Relaxed crystal structures

In2Ga3P3S3 (Pmm2), relaxed in r2SCAN:
{"group": "Pmm2", "cell": {"a": 3.898, "b": 11.933, "c": 5.485}, "sites": [["In", "2g", 0, 0.3368, 0], ["Ga", "1a", 0, 0, 0.0153], ["Ga", "2h", 0.5, 0.1586, 0.5105], ["P", "1c", 0.5, 0, 0.7686], ["P", "2g", 0, 0.1603, 0.2656], ["S", "1b", 0, 0.5, 0.2536], ["S", "2h", 0.5, 0.3288, 0.7096]]}

GaS (Pnnm), relaxed in r2SCAN:
{"group": "Pnnm", "cell": {"a": 5.475, "b": 9.136, "c": 3.653}, "sites": [["Ga", "4g", 0.079, 0.1258, 0], ["S", "4g", -0.1693, 0.3335, 0]]}

GaP (P6422), relaxed in r2SCAN:
{"group": "P6_422", "cell": {"a": 3.863, "c": 8.526}, "sites": [["Ga", "3c", 0.5, 0, 0], ["P", "3d", 0.5, 0, 0.5]]}
